Relaxed structures from a DFT study of these cases:
- Fe (Im-3m)
- pseudomorphic Fe on W(100)

They can include metastable forms and reference structures, such as a clean host or a free molecule. Learned potentials proposed many of the starting structures, and made any amorphous part.

Whole layers (FeW10, net moment 1 μB), relaxed in PBEsol with the first 2 atoms held:
11
Lattice="3.1545 0 0 0 3.1545 0 0 0 36.1185" pbc="T T F"
W 0 0 1.996
W 1.577 1.577 3.573
W 0 0 5.136
W 1.578 1.578 6.72
W 0.001 0.001 8.287
W 1.579 1.579 9.876
W 0.001 0.001 11.435
W 1.579 1.579 13.033
W 0.002 0.002 14.583
W 1.579 1.579 16.211
Fe 0.002 0.002 17.314

Whole layers (FeW10, net moment 1.1 μB), relaxed in rev-vdW-DF2 with the first 2 atoms held:
11
Lattice="3.172 0 0 0 3.172 0 0 0 36.3191" pbc="T T F"
W 0 0 2.007
W 1.586 1.586 3.593
W 0 0 5.166
W 1.586 1.586 6.759
W 0 0 8.333
W 1.586 1.586 9.931
W 0 0 11.498
W 1.586 1.586 13.106
W 0 0 14.665
W 1.586 1.586 16.301
Fe 0 0 17.427

Whole layers (FeW10, net moment 1.5 μB), relaxed in RPBE with the first 2 atoms held:
11
Lattice="3.1975 0 0 0 3.1975 0 0 0 36.6112" pbc="T T F"
W 0 0 2.023
W 1.599 1.599 3.621
W 0 0 5.21
W 1.599 1.599 6.813
W 0 0 8.4
W 1.599 1.599 10.011
W 0 0 11.591
W 1.599 1.599 13.208
W 0 0 14.782
W 1.599 1.599 16.419
Fe 0 0 17.627

Whole layers (FeW10, net moment 3.9 μB), relaxed in r2SCAN+rVV10 with the first 2 atoms held:
11
Lattice="3.1616 0 0 0 3.1616 0 0 0 36.2" pbc="T T F"
W 0 0 2
W 1.581 1.581 3.581
W 0 0 5.152
W 1.581 1.581 6.736
W 0 0 8.307
W 1.581 1.581 9.898
W 0 0 11.467
W 1.581 1.581 13.058
W 0 0 14.618
W 1.581 1.581 16.197
Fe 0 0 17.55

Whole layers (Fe2W10, net moment 4.1 μB), relaxed in PBEsol with the first 2 atoms held:
12
Lattice="3.1545 0 0 0 3.1545 0 0 0 36.1185" pbc="T T F"
W 0 0 1.996
W 1.577 1.577 3.573
W 0 0 5.135
W 1.578 1.578 6.719
W 0.001 0.001 8.285
W 1.579 1.579 9.873
W 0.002 0.002 11.436
W 1.579 1.579 13.029
W 0.002 0.002 14.585
W 1.579 1.579 16.186
Fe 0.002 0.002 17.523
Fe 1.579 1.579 18.646

Whole layers (Fe2W10, net moment 4.2 μB), relaxed in rev-vdW-DF2 with the first 2 atoms held:
12
Lattice="3.172 0 0 0 3.172 0 0 0 36.3191" pbc="T T F"
W 0 0 2.007
W 1.586 1.586 3.593
W 0 0 5.165
W 1.586 1.586 6.758
W 0 0 8.331
W 1.586 1.586 9.929
W 0 0 11.5
W 1.586 1.586 13.102
W 0 0 14.667
W 1.586 1.586 16.274
Fe 0 0 17.624
Fe 1.586 1.586 18.763

Whole layers (Fe2W10, net moment 4.6 μB), relaxed in RPBE with the first 2 atoms held:
12
Lattice="3.1975 0 0 0 3.1975 0 0 0 36.6112" pbc="T T F"
W 0 0 2.023
W 1.599 1.599 3.621
W 0 0 5.209
W 1.599 1.599 6.813
W 0 0 8.399
W 1.599 1.599 10.01
W 0 0 11.593
W 1.599 1.599 13.207
W 0 0 14.786
W 1.599 1.599 16.396
Fe 0 0 17.79
Fe 1.599 1.599 18.972

Whole layers (Fe2W10, net moment 6.2 μB), relaxed in r2SCAN+rVV10 with the first 2 atoms held:
12
Lattice="3.1616 0 0 0 3.1616 0 0 0 36.2" pbc="T T F"
W 0 0 2
W 1.581 1.581 3.581
W 0 0 5.152
W 1.581 1.581 6.737
W 0 0 8.307
W 1.581 1.581 9.899
W 0 0 11.468
W 1.581 1.581 13.058
W 0 0 14.629
W 1.581 1.581 16.187
Fe 0 0 17.639
Fe 1.581 1.581 18.806

Whole layers (Fe2W10, net moment 5.4 μB), relaxed in r2SCAN+rVV10 with the first 2 atoms held:
12
Lattice="3.1616 0 0 0 3.1616 0 0 0 36.2" pbc="T T F"
W 0 0 2
W 1.581 1.581 3.581
W 0 0 5.15
W 1.581 1.581 6.737
W 0 0 8.305
W 1.581 1.581 9.9
W 0 0 11.465
W 1.581 1.581 13.062
W 0 0 14.613
W 1.581 1.581 16.238
Fe 0 0 17.423
Fe 1.581 0 19.091

Whole layers (Fe2W10, net moment 4.1 μB), relaxed in r2SCAN+rVV10 with the first 2 atoms held:
12
Lattice="3.1616 0 0 0 3.1616 0 0 0 36.2" pbc="T T F"
W 0 0 2
W 1.581 1.581 3.581
W 0 0 5.153
W 1.581 1.581 6.735
W 0 0 8.309
W 1.581 1.581 9.893
W 0 0 11.468
W 1.581 1.581 13.04
W 0 0 14.638
W 1.581 1.581 16.162
Fe 0 1.581 18.074
Fe 1.581 0 18.86

Whole layers (Fe2W10, net moment 5 μB), relaxed in r2SCAN+rVV10 with the first 2 atoms held:
12
Lattice="3.1616 0 0 0 3.1616 0 0 0 36.2" pbc="T T F"
W 0 0 2
W 1.581 1.581 3.581
W 0 0 5.153
W 1.581 1.581 6.736
W 0 0 8.311
W 1.581 1.581 9.893
W 0 0 11.473
W 1.581 1.581 13.039
W 0 0 14.651
W 1.581 1.581 16.137
Fe 0 1.581 18.147
Fe 1.581 1.581 19.958

Whole layers (Fe3W10, net moment 6.6 μB), relaxed in PBEsol with the first 2 atoms held:
13
Lattice="3.1545 0 0 0 3.1545 0 0 0 36.1185" pbc="T T F"
W 0 0 1.996
W 1.577 1.577 3.573
W 0 0 5.134
W 1.577 1.577 6.718
W 0 0 8.282
W 1.577 1.577 9.87
W 0 0 11.432
W 1.577 1.577 13.026
W 0 0 14.581
W 1.577 1.577 16.178
Fe 0 0 17.438
Fe 1.577 1.577 18.8
Fe 0 0 19.818

Whole layers (Fe3W10, net moment 6.9 μB), relaxed in rev-vdW-DF2 with the first 2 atoms held:
13
Lattice="3.172 0 0 0 3.172 0 0 0 36.3191" pbc="T T F"
W 0 0 2.007
W 1.586 1.586 3.593
W 0 0 5.164
W 1.586 1.586 6.758
W 0 0 8.33
W 1.586 1.586 9.927
W 0 0 11.498
W 1.586 1.586 13.1
W 0 0 14.666
W 1.586 1.586 16.264
Fe 0 0 17.557
Fe 1.586 1.586 18.932
Fe 0 0 19.993

Whole layers (Fe3W10, net moment 7.6 μB), relaxed in RPBE with the first 2 atoms held:
13
Lattice="3.1975 0 0 0 3.1975 0 0 0 36.6112" pbc="T T F"
W 0 0 2.023
W 1.599 1.599 3.621
W 0 0 5.208
W 1.599 1.599 6.811
W 0 0 8.396
W 1.599 1.599 10.005
W 0 0 11.59
W 1.599 1.599 13.2
W 0 0 14.786
W 1.599 1.599 16.378
Fe 3.197 3.197 17.753
Fe 1.598 1.598 19.141
Fe 3.197 3.197 20.299

Whole layers (Fe3W10, net moment 7.4 μB), relaxed in r2SCAN+rVV10 with the first 2 atoms held:
13
Lattice="3.1616 0 0 0 3.1616 0 0 0 36.2" pbc="T T F"
W 0 0 2
W 1.581 1.581 3.581
W 0 0 5.151
W 1.581 1.581 6.737
W 0 0 8.307
W 1.581 1.581 9.898
W 0 0 11.468
W 1.581 1.581 13.057
W 0 0 14.629
W 1.581 1.581 16.191
Fe 0 0 17.601
Fe 1.581 1.581 18.962
Fe 0 0 20.116

Whole layers (Fe3W10, net moment 7.5 μB), relaxed in r2SCAN+rVV10 with the first 2 atoms held:
13
Lattice="3.1616 0 0 0 3.1616 0 0 0 36.2" pbc="T T F"
W 0 0 2
W 1.581 1.581 3.581
W 0 0 5.151
W 1.581 1.581 6.737
W 0 0 8.306
W 1.581 1.581 9.898
W 0 0 11.469
W 1.581 1.581 13.056
W 0 0 14.631
W 1.581 1.581 16.188
Fe 0 0 17.65
Fe 1.581 1.581 18.843
Fe 0 1.581 20.585

Whole layers (Fe3W10, net moment 6.6 μB), relaxed in r2SCAN+rVV10 with the first 2 atoms held:
13
Lattice="3.1616 0 0 0 3.1616 0 0 0 36.2" pbc="T T F"
W 0 0 2
W 1.581 1.581 3.581
W 0 0 5.151
W 1.581 1.581 6.739
W 0 0 8.308
W 1.581 1.581 9.902
W 0 0 11.47
W 1.581 1.581 13.065
W 0 0 14.624
W 1.581 1.581 16.236
Fe 0 0 17.442
Fe 1.581 0 19.119
Fe 0 1.581 19.988

Whole layers (Fe3W10, net moment 6.9 μB), relaxed in r2SCAN+rVV10 with the first 2 atoms held:
13
Lattice="3.1616 0 0 0 3.1616 0 0 0 36.2" pbc="T T F"
W 0 0 2
W 1.581 1.581 3.581
W 0 0 5.15
W 1.581 1.581 6.737
W 0 0 8.306
W 1.581 1.581 9.901
W 0 0 11.465
W 1.581 1.581 13.065
W 0 0 14.614
W 1.581 1.581 16.251
Fe 0 0 17.42
Fe 1.581 0 19.158
Fe 0 0 20.961

Whole layers (Fe3W10, net moment 7.3 μB), relaxed in r2SCAN+rVV10 with the first 2 atoms held:
13
Lattice="3.1616 0 0 0 3.1616 0 0 0 36.2" pbc="T T F"
W 0 0 2
W 1.581 1.581 3.581
W 0 0 5.152
W 1.581 1.581 6.735
W 0 0 8.309
W 1.581 1.581 9.894
W 0 0 11.469
W 1.581 1.581 13.039
W 0 0 14.643
W 1.581 1.581 16.154
Fe 0 1.581 18.087
Fe 1.581 0 19.277
Fe 0 1.581 20.483

Whole layers (Fe3W10, net moment 6.3 μB), relaxed in r2SCAN+rVV10 with the first 2 atoms held:
13
Lattice="3.1616 0 0 0 3.1616 0 0 0 36.2" pbc="T T F"
W 0 0 2
W 1.581 1.581 3.581
W 0 0 5.152
W 1.581 1.581 6.736
W 0 0 8.31
W 1.581 1.581 9.895
W 0 0 11.469
W 1.581 1.581 13.044
W 0 0 14.639
W 1.581 1.581 16.184
Fe 0 1.581 18.229
Fe 1.581 0 18.454
Fe 0 0 20.187

Whole layers (Fe3W10, net moment 7.3 μB), relaxed in r2SCAN+rVV10 with the first 2 atoms held:
13
Lattice="3.1616 0 0 0 3.1616 0 0 0 36.2" pbc="T T F"
W 0 0 2
W 1.581 1.581 3.581
W 0 0 5.152
W 1.581 1.581 6.735
W 0 0 8.31
W 1.581 1.581 9.892
W 0 0 11.47
W 1.581 1.581 13.036
W 0 0 14.648
W 1.581 1.581 16.131
Fe 0 1.581 18.124
Fe 1.581 1.581 19.895
Fe 0 0 20.75

Whole layers (Fe3W10, net moment 8.2 μB), relaxed in r2SCAN+rVV10 with the first 2 atoms held:
13
Lattice="3.1616 0 0 0 3.1616 0 0 0 36.2" pbc="T T F"
W 0 0 2
W 1.581 1.581 3.581
W 0 0 5.153
W 1.581 1.581 6.736
W 0 0 8.31
W 1.581 1.581 9.893
W 0 0 11.47
W 1.581 1.581 13.038
W 0 0 14.648
W 1.581 1.581 16.132
Fe 0 1.581 18.128
Fe 1.581 1.581 20.022
Fe 0 1.581 21.813

Whole layers (FeW10, net moment 0.9 μB), relaxed in PBEsol with the first 2 atoms held:
11
Lattice="3.1545 0 0 0 3.1545 0 0 0 36.1185" pbc="T T F"
W 0 0 1.996
W 1.577 1.577 3.573
W 0 0 5.14
W 1.577 1.577 6.718
W 0 0 8.292
W 1.577 1.577 9.872
W 0 0 11.442
W 1.577 1.577 13.021
W 0 0 14.57
Fe 1.577 1.577 16.053
W 0 0 17.094

Whole layers (FeW10, net moment 0.9 μB), relaxed in rev-vdW-DF2 with the first 2 atoms held:
11
Lattice="3.172 0 0 0 3.172 0 0 0 36.3191" pbc="T T F"
W 0 0 2.007
W 1.586 1.586 3.593
W 0 0 5.17
W 1.586 1.586 6.757
W 0 0 8.339
W 1.586 1.586 9.928
W 0 0 11.505
W 1.586 1.586 13.095
W 0 0 14.651
Fe 1.586 1.586 16.146
W 0 0 17.192

Whole layers (FeW10, net moment 1.4 μB), relaxed in RPBE with the first 2 atoms held:
11
Lattice="3.1975 0 0 0 3.1975 0 0 0 36.6112" pbc="T T F"
W 0 0 2.023
W 1.599 1.599 3.621
W 0 0 5.214
W 1.599 1.599 6.812
W 0 0 8.408
W 1.599 1.599 10.007
W 0 0 11.598
W 1.599 1.599 13.197
W 0 0 14.782
Fe 1.599 1.599 16.253
W 0 0 17.381

Whole layers (FeW10, net moment 2.7 μB), relaxed in r2SCAN+rVV10 with the first 2 atoms held:
11
Lattice="3.1616 0 0 0 3.1616 0 0 0 36.2" pbc="T T F"
W 0 0 2
W 1.581 1.581 3.581
W 0 0 5.155
W 1.581 1.581 6.736
W 0 0 8.314
W 1.581 1.581 9.894
W 0 0 11.469
W 1.581 1.581 13.048
W 0 0 14.623
Fe 1.581 1.581 16.05
W 0 0 17.226
